Relaxed structures from a DFT study of a vacancy of Pb at the head-to-tail 90° domain wall on (101) in tetragonal PbTiO3

They can include metastable forms and reference structures, such as a clean host or a free molecule. Learned potentials proposed many of the starting structures, and made any amorphous part.

The defect with the wall at one place (O156Pb51Ti52, charge -2), relaxed in r2SCAN+rVV10:
259
Lattice="5.7218 7.7498 0 -5.7218 7.7498 0 3.587 -0.0001 37.0891" pbc="T T T"
O -1.347 1.937 0.443
O -4.219 5.813 0.39
O -1.347 5.813 0.443
O 1.502 5.814 0.389
O -4.219 9.687 0.39
O -1.347 9.688 0.443
O 1.502 9.687 0.389
O -1.347 13.563 0.443
O 0.113 3.876 1.81
O 0.112 7.75 1.81
O 5.834 7.75 1.812
O 0.113 11.625 1.81
Ti -0.09 1.938 2.045
Ti -0.09 5.813 2.045
Ti -0.09 9.688 2.045
Ti -0.09 13.563 2.045
Pb 2.661 3.875 2.167
Pb -3.061 7.75 2.166
Pb 2.661 7.75 2.167
Pb 2.661 11.626 2.167
O 1.463 1.938 3.233
O 1.463 5.813 3.233
O 1.463 9.688 3.233
O 1.463 13.563 3.233
O -1.398 5.813 3.253
O 4.324 5.813 3.253
O -1.398 9.688 3.253
O 4.324 9.688 3.253
O 2.786 3.875 4.65
O -2.936 7.75 4.65
O 2.786 7.75 4.649
O 2.786 11.625 4.65
Ti -3.19 5.813 4.907
Ti 2.532 5.813 4.907
Ti -3.19 9.688 4.907
Ti 2.532 9.688 4.907
Pb -0.451 3.876 5.016
Pb -0.451 7.75 5.016
Pb 5.271 7.75 5.016
Pb -0.451 11.625 5.016
O 1.228 1.938 6.092
O -1.624 5.813 6.085
O 1.228 5.813 6.092
O 4.098 5.813 6.085
O -1.624 9.688 6.085
O 1.228 9.688 6.092
O 4.098 9.688 6.085
O 1.228 13.563 6.092
O -0.318 3.876 7.508
O -0.318 7.75 7.508
O 5.404 7.75 7.508
O -0.318 11.625 7.508
Ti -0.575 1.938 7.769
Ti -0.575 5.813 7.769
Ti -0.575 9.688 7.769
Ti -0.575 13.563 7.769
Pb 2.164 3.876 7.892
Pb -3.558 7.75 7.892
Pb 2.164 7.75 7.892
Pb 2.164 11.625 7.892
O 0.994 1.938 8.94
O -1.883 5.813 8.949
O 0.994 5.813 8.94
O 3.839 5.813 8.948
O -1.883 9.688 8.949
O 0.994 9.688 8.94
O 3.839 9.688 8.948
O 0.994 13.563 8.94
O 2.287 3.875 10.366
O -3.435 7.75 10.366
O 2.287 7.75 10.366
O 2.287 11.625 10.366
Ti 2.046 1.938 10.639
Ti 2.046 5.813 10.64
Ti 2.046 9.688 10.64
Ti 2.046 13.563 10.639
Pb -0.939 3.876 10.759
Pb -0.939 7.75 10.76
Pb 4.783 7.75 10.759
Pb -0.939 11.625 10.759
O 0.723 1.938 11.811
O -2.12 5.813 11.801
O 0.723 5.813 11.812
O 3.602 5.812 11.8
O -2.12 9.688 11.801
O 0.723 9.688 11.811
O 3.602 9.688 11.8
O 0.723 13.563 11.811
O -0.808 3.876 13.212
O -0.808 7.75 13.213
O 4.913 7.75 13.211
O -0.808 11.625 13.212
Ti -0.976 5.813 13.508
Ti 4.745 5.813 13.506
Ti -0.976 9.687 13.508
Ti 4.745 9.688 13.506
Pb 1.775 3.875 13.612
Pb -3.947 7.75 13.611
Pb 1.776 7.75 13.613
Pb 1.775 11.626 13.612
O 0.531 1.937 14.627
O 0.531 5.813 14.63
O 0.531 9.688 14.63
O 0.531 13.564 14.627
O -2.342 5.814 14.691
O 3.379 5.813 14.688
O -2.342 9.687 14.691
O 3.379 9.688 14.688
O 1.941 3.874 16.057
O -3.782 7.751 16.058
O 1.942 7.751 16.06
O 1.941 11.627 16.057
Ti 2.127 1.937 16.348
Ti 2.127 5.811 16.347
Ti 2.127 9.69 16.347
Ti 2.127 13.564 16.348
Pb -0.639 3.878 16.5
Pb -0.635 7.751 16.504
Pb 5.082 7.751 16.491
Pb -0.638 11.623 16.5
O 0.593 1.939 17.503
O -2.265 5.816 17.52
O 0.597 5.812 17.508
O 3.46 5.809 17.513
O -2.265 9.686 17.52
O 0.597 9.689 17.508
O 3.46 9.692 17.513
O 0.593 13.562 17.503
O -0.702 3.878 18.93
O -0.688 7.751 18.932
O 5.008 7.751 18.917
O -0.702 11.623 18.93
Ti -0.458 5.813 19.239
Ti 5.25 5.816 19.225
Ti -0.458 9.689 19.239
Ti 5.25 9.686 19.225
Pb 2.509 3.855 19.39
Pb -3.214 7.751 19.389
Pb 2.5 7.751 19.369
Pb 2.509 11.647 19.39
O 0.853 1.918 20.374
O -1.995 5.821 20.401
O 0.872 5.804 20.384
O 3.706 5.813 20.377
O -1.995 9.68 20.402
O 0.872 9.698 20.384
O 3.706 9.688 20.377
O 0.853 13.584 20.374
O 2.447 3.857 21.82
O -3.262 7.751 21.82
O 2.417 7.751 21.809
O 2.447 11.644 21.82
Ti 2.66 5.811 22.105
Ti 2.66 9.691 22.105
Ti 2.713 1.92 22.163
Ti 2.713 13.582 22.163
Pb -0.07 3.868 22.266
Pb -0.102 7.751 22.29
Pb 5.664 7.751 22.268
Pb -0.07 11.634 22.266
O 1.122 5.788 23.247
O 1.122 9.714 23.247
O 1.139 1.931 23.275
O -1.671 5.782 23.285
O 3.985 5.831 23.258
O -1.672 9.72 23.286
O 3.985 9.672 23.258
O 1.14 13.571 23.275
O -0.159 3.851 24.678
O -0.052 7.751 24.693
O 5.543 7.751 24.713
O -0.159 11.651 24.678
Ti 5.857 5.825 24.989
Ti 0.026 5.855 24.983
Ti 0.026 9.646 24.983
Ti 5.857 9.677 24.989
Pb 3.069 3.863 25.09
Pb 3.045 7.75 25.08
Pb 3.07 11.637 25.09
O 1.385 5.811 26.128
O 4.25 5.813 26.142
O 1.385 9.691 26.128
O 4.25 9.689 26.142
O 1.395 1.976 26.201
O -1.42 5.719 26.201
O -1.419 9.783 26.201
O 1.394 13.526 26.201
O 2.903 7.751 27.548
O 2.889 3.895 27.572
O 2.889 11.606 27.572
Ti 3.185 1.889 27.744
O -2.808 7.75 27.687
Ti 3.185 13.612 27.743
Ti 3.177 5.804 27.796
Ti 3.177 9.697 27.796
Pb 0.44 3.885 27.885
Pb 0.434 7.75 27.899
Pb 6.202 7.75 27.875
Pb 0.44 11.615 27.884
O 1.576 1.962 28.991
O -1.28 5.812 29.009
O 1.586 5.832 28.988
O 4.459 5.812 29.01
O -1.28 9.689 29.009
O 1.587 9.669 28.988
O 4.459 9.689 29.01
O 1.576 13.539 28.991
O 0.26 3.885 30.423
O 0.253 7.75 30.411
O 5.992 7.75 30.41
O 0.259 11.616 30.423
Ti 0.532 5.813 30.639
Ti 6.263 5.811 30.622
Ti 0.532 9.687 30.639
Ti 6.263 9.69 30.622
Pb 3.524 3.855 30.712
Pb -2.203 7.75 30.694
Pb 3.531 7.75 30.732
Pb 3.524 11.645 30.712
O 1.828 1.941 31.84
O -1.052 5.816 31.834
O 1.824 5.818 31.844
O 4.668 5.815 31.83
O -1.053 9.685 31.834
O 1.824 9.683 31.844
O 4.668 9.686 31.83
O 1.828 13.56 31.84
O 3.346 3.874 33.254
O -2.378 7.75 33.263
O 3.347 7.75 33.256
O 3.347 11.626 33.254
Ti 3.602 1.934 33.476
Ti 3.605 5.809 33.471
Ti 3.605 9.691 33.471
Ti 3.602 13.566 33.477
Pb 0.877 3.873 33.571
Pb 0.878 7.75 33.577
Pb 6.597 7.75 33.568
Pb 0.877 11.627 33.571
O 2.021 1.94 34.666
O -0.821 5.813 34.689
O 2.023 5.812 34.667
O 4.903 5.811 34.687
O -0.821 9.687 34.689
O 2.023 9.688 34.667
O 4.903 9.689 34.687
O 2.021 13.56 34.666
O 0.695 3.875 36.075
O 0.697 7.75 36.075
O 6.418 7.75 36.072
O 0.695 11.625 36.075
Ti 0.882 5.812 36.323
Ti 6.602 5.813 36.323
Ti 0.882 9.688 36.323
Ti 6.602 9.687 36.323
Pb 3.867 3.875 36.392
Pb -1.854 7.75 36.393
Pb 3.866 7.75 36.39
Pb 3.867 11.625 36.392

The defect with the wall at one place (O156Pb51Ti52, charge -2), relaxed in r2SCAN+rVV10:
259
Lattice="5.7218 7.7498 0 -5.7218 7.7498 0 2.1353 -0.0001 37.0891" pbc="T T T"
O 1.133 1.938 0.365
O -1.715 5.814 0.425
O 1.133 5.814 0.362
O 4.008 5.813 0.422
O -1.715 9.687 0.425
O 1.133 9.687 0.362
O 4.008 9.688 0.422
O 1.133 13.563 0.365
O -0.273 3.877 1.791
O -0.272 7.751 1.792
O 5.447 7.751 1.794
O -0.274 11.624 1.791
Ti -0.458 1.941 2.081
Ti -0.458 5.814 2.082
Ti -0.458 9.687 2.082
Ti -0.458 13.56 2.081
Pb 2.307 3.874 2.233
Pb -3.418 7.751 2.238
Pb 2.308 7.751 2.223
Pb 2.307 11.627 2.233
O 1.073 1.939 3.242
O 1.077 5.813 3.236
O 3.931 5.809 3.247
O 1.077 9.688 3.236
O 3.931 9.693 3.247
O 1.073 13.562 3.242
O -1.787 5.816 3.255
O -1.787 9.685 3.255
O 2.391 7.751 4.648
O 2.378 3.874 4.662
O -3.359 7.751 4.665
O 2.377 11.628 4.662
Ti -3.585 5.812 4.971
Ti 2.152 5.816 4.957
Ti -3.585 9.689 4.971
Ti 2.151 9.685 4.957
Pb -0.829 3.898 5.122
Pb -0.829 7.751 5.123
Pb 4.902 7.751 5.101
Pb -0.829 11.604 5.122
O 0.807 1.95 6.116
O -2.049 5.822 6.134
O 0.826 5.835 6.106
O 3.695 5.813 6.107
O -2.049 9.68 6.134
O 0.826 9.666 6.106
O 3.695 9.688 6.108
O 0.807 13.552 6.116
O 4.988 7.751 7.538
O -0.766 3.895 7.551
O -0.78 7.751 7.552
O -0.766 11.606 7.551
Ti -0.976 1.941 7.835
Ti -0.975 13.561 7.834
Ti -1.031 5.832 7.896
Ti -1.032 9.669 7.895
Pb 1.753 3.886 7.998
Pb -3.937 7.751 8.021
Pb 1.741 7.751 7.999
Pb 1.753 11.615 7.998
O 0.561 1.964 8.977
O -2.368 5.781 9.018
O 0.542 5.821 9.007
O 3.42 5.831 8.987
O -2.368 9.72 9.018
O 0.542 9.68 9.007
O 3.42 9.67 8.987
O 0.562 13.537 8.977
O 1.842 3.902 10.409
O -3.985 7.751 10.423
O 1.861 7.751 10.444
O 1.843 11.599 10.409
Ti 1.66 1.897 10.713
Ti 1.547 5.825 10.721
Ti 1.547 9.676 10.721
Ti 1.66 13.605 10.712
Pb -1.385 3.885 10.821
Pb 4.361 7.751 10.81
Pb -1.385 11.617 10.821
O 0.3 1.94 11.857
O -2.618 5.718 11.931
O 0.289 5.776 11.934
O 3.156 5.813 11.872
O 0.288 9.726 11.933
O 3.156 9.688 11.872
O -2.618 9.783 11.931
O 0.3 13.561 11.857
O -1.206 3.855 13.302
O 4.503 7.751 13.278
O -1.205 11.646 13.302
O -1.231 7.751 13.418
Ti 4.228 5.804 13.527
Ti -1.501 5.862 13.474
Ti -1.501 9.639 13.474
Ti 4.228 9.697 13.527
Pb 1.244 3.865 13.616
Pb -4.472 7.751 13.628
Pb 1.204 7.751 13.607
Pb 1.244 11.637 13.615
O 0.096 1.919 14.717
O -2.758 5.811 14.739
O 0.106 5.788 14.72
O 2.946 5.812 14.74
O -2.758 9.69 14.739
O 0.106 9.713 14.72
O 2.946 9.689 14.741
O 0.096 13.582 14.717
O -4.296 7.751 16.14
O 1.406 7.75 16.14
O 1.418 3.866 16.154
O 1.418 11.635 16.154
Ti 1.144 1.937 16.371
Pb -1.848 3.896 16.443
Ti 1.135 5.811 16.354
Pb -1.842 7.751 16.424
Ti 1.135 9.69 16.354
Pb -1.848 11.605 16.443
Ti 1.144 13.564 16.371
Pb 3.867 7.751 16.464
O -0.15 1.932 17.574
O -2.995 5.817 17.564
O -0.153 5.81 17.57
O 2.727 5.816 17.56
O -2.995 9.684 17.564
O -0.153 9.691 17.57
O 2.727 9.685 17.56
O -0.15 13.569 17.574
O -1.679 3.877 18.986
O -1.675 7.75 18.996
O 4.042 7.75 18.989
O -1.679 11.624 18.985
Ti -1.936 5.817 19.21
Ti 3.782 5.809 19.204
Ti -1.936 9.684 19.21
Ti 3.782 9.692 19.204
Pb 0.788 3.878 19.303
Pb 0.79 7.75 19.299
Pb 6.509 7.75 19.309
Pb 0.789 11.623 19.303
O 2.485 1.938 20.421
O -0.357 5.81 20.397
O 2.483 5.811 20.418
O 5.363 5.812 20.398
O -0.357 9.691 20.397
O 2.483 9.69 20.418
O 5.363 9.689 20.398
O 2.485 13.563 20.421
O 0.964 3.876 21.809
O 0.962 7.75 21.804
O 6.683 7.75 21.808
O 0.964 11.625 21.809
Ti 0.776 1.939 22.057
Pb 3.513 3.875 22.124
Ti 0.777 5.813 22.057
Pb -2.209 7.751 22.126
Pb 3.514 7.75 22.123
Ti 0.777 9.687 22.057
Pb 3.513 11.626 22.124
Ti 0.776 13.562 22.057
O 2.289 1.937 23.212
O 2.289 5.814 23.211
O 2.289 9.687 23.211
O 2.289 13.563 23.212
O -0.583 5.813 23.264
O 5.138 5.813 23.264
O -0.584 9.687 23.264
O 5.138 9.688 23.264
O 3.679 3.875 24.633
O -2.042 7.75 24.634
O 3.68 7.75 24.633
O 3.679 11.625 24.633
Ti -1.837 5.813 24.867
Ti 3.885 5.813 24.867
Ti -1.837 9.688 24.868
Ti 3.885 9.688 24.867
Pb 1.136 3.875 24.99
Pb 1.136 7.75 24.99
Pb 6.858 7.75 24.989
Pb 1.136 11.626 24.99
O 2.331 1.938 26.056
O -0.531 5.812 26.076
O 2.33 5.813 26.055
O 5.191 5.813 26.076
O -0.531 9.688 26.076
O 2.33 9.688 26.055
O 5.191 9.688 26.076
O 2.331 13.563 26.056
O 1.01 3.875 27.474
O 1.01 7.75 27.474
O 6.732 7.75 27.474
O 1.01 11.625 27.474
Ti 1.266 1.938 27.731
Ti 1.265 5.813 27.731
Ti 1.265 9.688 27.731
Ti 1.266 13.563 27.732
Pb 4.249 3.875 27.84
Pb -1.473 7.75 27.84
Pb 4.249 7.75 27.84
Pb 4.249 11.625 27.84
O 2.569 1.938 28.916
O -0.3 5.813 28.909
O 2.569 5.813 28.916
O 5.421 5.813 28.908
O -0.3 9.688 28.909
O 2.569 9.688 28.916
O 5.421 9.688 28.908
O 2.569 13.563 28.916
O 4.118 3.875 30.333
O -1.604 7.75 30.333
O 4.118 7.75 30.333
O 4.118 11.625 30.333
Ti -1.347 5.813 30.595
Ti 4.375 5.813 30.594
Ti -1.347 9.688 30.595
Ti 4.375 9.688 30.594
Pb 1.636 3.875 30.717
Pb 1.636 7.75 30.717
Pb 7.358 7.75 30.718
Pb 1.636 11.625 30.718
O 2.807 1.938 31.765
O -0.038 5.813 31.773
O 2.807 5.813 31.764
O 5.684 5.813 31.773
O -0.038 9.688 31.773
O 2.807 9.688 31.764
O 5.684 9.688 31.773
O 2.807 13.563 31.765
O 1.515 3.876 33.191
O 1.515 7.75 33.191
O 7.237 7.75 33.191
O 1.515 11.625 33.191
Ti 1.755 1.938 33.465
Ti 1.755 5.813 33.465
Ti 1.755 9.688 33.465
Ti 1.755 13.563 33.465
Pb 4.738 3.875 33.584
Pb -0.983 7.75 33.585
Pb 4.738 7.75 33.584
Pb 4.738 11.626 33.584
O 3.079 1.938 34.636
O 0.2 5.813 34.626
O 3.079 5.813 34.635
O 5.921 5.812 34.625
O 0.2 9.688 34.626
O 3.079 9.688 34.635
O 5.921 9.688 34.625
O 3.079 13.563 34.636
O 4.61 3.875 36.037
O -1.112 7.75 36.037
O 4.611 7.75 36.036
O 4.61 11.626 36.037
Ti -0.948 5.813 36.333
Ti 4.774 5.812 36.33
Ti -0.948 9.687 36.333
Ti 4.775 9.688 36.331
Pb 2.019 3.876 36.436
Pb 2.019 7.75 36.435
Pb 7.74 7.75 36.438
Pb 2.018 11.624 36.436

The defect with the wall at one place (O156Pb51Ti52, charge -2), relaxed in r2SCAN+rVV10:
259
Lattice="5.7218 7.7498 0 -5.7218 7.7498 0 3.587 -0.0001 37.0891" pbc="T T T"
O -1.315 1.938 0.426
O -4.189 5.813 0.372
O -1.314 5.813 0.426
O 1.533 5.813 0.372
O -4.189 9.687 0.372
O -1.315 9.687 0.426
O 1.533 9.688 0.372
O -1.315 13.562 0.426
O 0.136 3.875 1.794
O 0.135 7.75 1.794
O 5.857 7.75 1.794
O 0.136 11.625 1.794
Ti -0.063 1.938 2.051
Ti -0.063 5.812 2.051
Ti -0.063 9.688 2.051
Ti -0.063 13.562 2.051
Pb 2.692 3.875 2.185
Pb -3.03 7.75 2.185
Pb 2.691 7.75 2.185
Pb 2.692 11.625 2.185
O 1.483 1.938 3.227
O -1.38 5.812 3.242
O 1.483 5.813 3.227
O 4.342 5.813 3.243
O -1.38 9.688 3.242
O 1.483 9.687 3.227
O 4.342 9.687 3.243
O 1.483 13.562 3.227
O 2.796 3.875 4.644
O -2.925 7.75 4.644
O 2.796 7.75 4.644
O 2.796 11.625 4.644
Ti -3.171 5.813 4.922
Ti 2.551 5.813 4.922
Ti -3.171 9.687 4.922
Ti 2.551 9.687 4.922
Pb -0.428 3.875 5.044
Pb -0.428 7.75 5.044
Pb 5.293 7.75 5.045
Pb -0.428 11.625 5.044
O 1.238 1.938 6.091
O -1.613 5.812 6.087
O 1.237 5.812 6.091
O 4.108 5.813 6.088
O -1.613 9.688 6.087
O 1.237 9.688 6.091
O 4.108 9.687 6.088
O 1.238 13.563 6.091
O -0.314 3.875 7.511
O -0.314 7.75 7.509
O 5.408 7.75 7.512
O -0.314 11.625 7.511
Ti -0.56 1.938 7.794
Ti -0.559 5.812 7.792
Ti -0.559 9.688 7.792
Ti -0.56 13.563 7.794
Pb 2.184 3.875 7.928
Pb -3.538 7.75 7.929
Pb 2.184 7.75 7.928
Pb 2.184 11.625 7.928
O 1 1.939 8.952
O -1.877 5.812 8.956
O 1 5.814 8.952
O 3.846 5.813 8.96
O -1.877 9.688 8.956
O 1 9.686 8.952
O 3.846 9.687 8.96
O 1 13.562 8.952
O 2.291 3.877 10.377
O -3.433 7.75 10.378
O 2.293 7.75 10.378
O 2.291 11.623 10.377
Ti 2.06 1.94 10.673
Ti 2.062 5.814 10.673
Ti 2.062 9.687 10.673
Ti 2.06 13.561 10.673
Pb -0.917 3.876 10.805
Pb -0.919 7.751 10.798
Pb 4.804 7.751 10.807
Pb -0.917 11.626 10.805
O 0.73 1.94 11.83
O -2.113 5.811 11.815
O 0.729 5.814 11.828
O 3.608 5.815 11.828
O -2.113 9.69 11.815
O 0.73 9.687 11.828
O 3.608 9.686 11.828
O 0.73 13.561 11.83
O -0.802 3.878 13.236
O -0.811 7.751 13.224
O 4.933 7.751 13.242
O -0.802 11.623 13.236
Ti -0.962 5.817 13.544
Ti -0.962 9.685 13.544
Ti 4.77 5.811 13.551
Ti 4.77 9.691 13.551
Pb 1.807 3.899 13.677
Pb -3.92 7.751 13.66
Pb 1.803 7.751 13.673
Pb 1.807 11.604 13.677
O 0.555 1.952 14.657
O -2.334 5.817 14.71
O 0.541 5.832 14.656
O 3.407 5.818 14.731
O -2.334 9.685 14.71
O 0.541 9.669 14.656
O 3.407 9.684 14.731
O 0.555 13.549 14.657
O 1.973 3.894 16.094
O -3.78 7.751 16.084
O 2 7.751 16.094
O 1.973 11.608 16.095
Ti 2.116 1.941 16.379
Ti 2.173 5.832 16.436
Ti 2.173 9.671 16.435
Ti 2.116 13.562 16.379
Pb -0.63 3.887 16.549
Pb -0.63 11.616 16.549
Pb -0.624 7.751 16.555
Pb 5.046 7.752 16.577
O 0.61 1.966 17.528
O -2.26 5.833 17.538
O -2.26 9.669 17.538
O 0.61 13.536 17.529
O 0.628 5.822 17.558
O 3.526 5.779 17.564
O 0.628 9.679 17.558
O 3.526 9.723 17.564
O -0.686 3.902 18.951
O -0.706 7.751 18.985
O 5.138 7.751 18.966
O -0.685 11.6 18.951
Ti -0.394 5.825 19.268
Ti 5.216 5.855 19.261
Ti 5.216 9.648 19.261
Ti -0.394 9.677 19.268
Pb 2.538 3.887 19.363
Pb -3.208 7.752 19.35
Pb 2.538 11.616 19.362
O 0.856 1.941 20.404
O -1.996 5.813 20.418
O -1.996 9.689 20.419
O 0.856 13.562 20.404
O 3.777 5.718 20.479
O 0.865 5.776 20.48
O 0.865 9.726 20.48
O 3.777 9.785 20.479
O 2.368 3.856 21.85
O -3.34 7.751 21.825
O 2.367 11.647 21.849
Ti 2.665 5.862 22.025
O 2.395 7.751 21.966
Ti 2.665 9.64 22.025
Ti 2.66 1.947 22.074
Ti 2.66 13.555 22.073
Pb -0.079 3.865 22.165
Pb -0.038 7.751 22.154
Pb 5.639 7.751 22.178
Pb -0.079 11.637 22.165
O 1.071 1.919 23.265
O -1.78 5.813 23.287
O 1.061 5.788 23.267
O 3.924 5.811 23.288
O -1.78 9.69 23.287
O 1.061 9.714 23.267
O 3.923 9.691 23.288
O 1.071 13.584 23.265
O -0.246 3.866 24.703
O -0.235 7.751 24.688
O 5.467 7.751 24.691
O -0.246 11.635 24.703
Ti 0.039 5.811 24.903
Ti 5.754 5.814 24.919
Ti 0.039 9.69 24.903
Ti 5.754 9.687 24.919
Pb 3.021 3.896 24.995
Pb -2.694 7.751 25.014
Pb 3.015 7.751 24.977
Pb 3.021 11.605 24.995
O 1.322 1.932 26.125
O -1.551 5.816 26.107
O 1.325 5.81 26.12
O 4.172 5.817 26.112
O -1.551 9.686 26.107
O 1.325 9.691 26.12
O 4.172 9.685 26.112
O 1.322 13.569 26.125
O 2.86 3.877 27.535
O -2.861 7.751 27.538
O 2.856 7.751 27.546
O 2.86 11.624 27.535
Ti 3.139 1.942 27.754
Ti 3.136 5.817 27.76
Ti 3.136 9.684 27.76
Ti 3.139 13.559 27.754
Pb 0.402 3.878 27.86
Pb 0.401 7.75 27.857
Pb 6.126 7.75 27.866
Pb 0.402 11.623 27.86
O 1.553 1.939 28.952
O -1.294 5.811 28.964
O 1.55 5.81 28.951
O 4.426 5.813 28.968
O -1.294 9.69 28.964
O 1.55 9.691 28.951
O 4.426 9.688 28.968
O 1.553 13.562 28.952
O 0.249 3.875 30.382
O 0.25 7.75 30.377
O 5.972 7.75 30.381
O 0.249 11.625 30.381
Ti 0.521 5.813 30.612
Ti 6.244 5.812 30.612
Ti 0.521 9.688 30.612
Ti 6.244 9.688 30.612
Pb 3.508 3.876 30.714
Pb -2.214 7.75 30.712
Pb 3.509 7.75 30.716
Pb 3.508 11.624 30.714
O 1.822 1.938 31.809
O -1.059 5.814 31.798
O 1.821 5.813 31.808
O 4.664 5.813 31.8
O -1.059 9.687 31.798
O 1.821 9.687 31.808
O 4.664 9.687 31.8
O 1.822 13.562 31.809
O 3.363 3.875 33.225
O -2.36 7.75 33.225
O 3.363 7.75 33.227
O 3.363 11.625 33.225
Ti 3.614 1.937 33.467
Ti 3.615 5.812 33.468
Ti 3.615 9.688 33.468
Ti 3.614 13.563 33.467
Pb 0.884 3.875 33.57
Pb 0.884 7.75 33.571
Pb 6.606 7.75 33.57
Pb 0.884 11.625 33.57
O 2.045 1.938 34.643
O 2.045 5.812 34.643
O 2.045 9.688 34.643
O 2.045 13.562 34.643
O -0.796 5.813 34.66
O 4.926 5.812 34.661
O -0.796 9.687 34.66
O 4.926 9.688 34.661
O 0.73 3.875 36.052
O 0.73 7.75 36.052
O 6.452 7.75 36.052
O 0.73 11.625 36.052
Ti 0.907 5.812 36.32
Ti 6.629 5.813 36.32
Ti 0.907 9.687 36.32
Ti 6.629 9.687 36.32
Pb 3.885 3.875 36.403
Pb -1.837 7.75 36.403
Pb 3.885 7.75 36.403
Pb 3.885 11.625 36.403
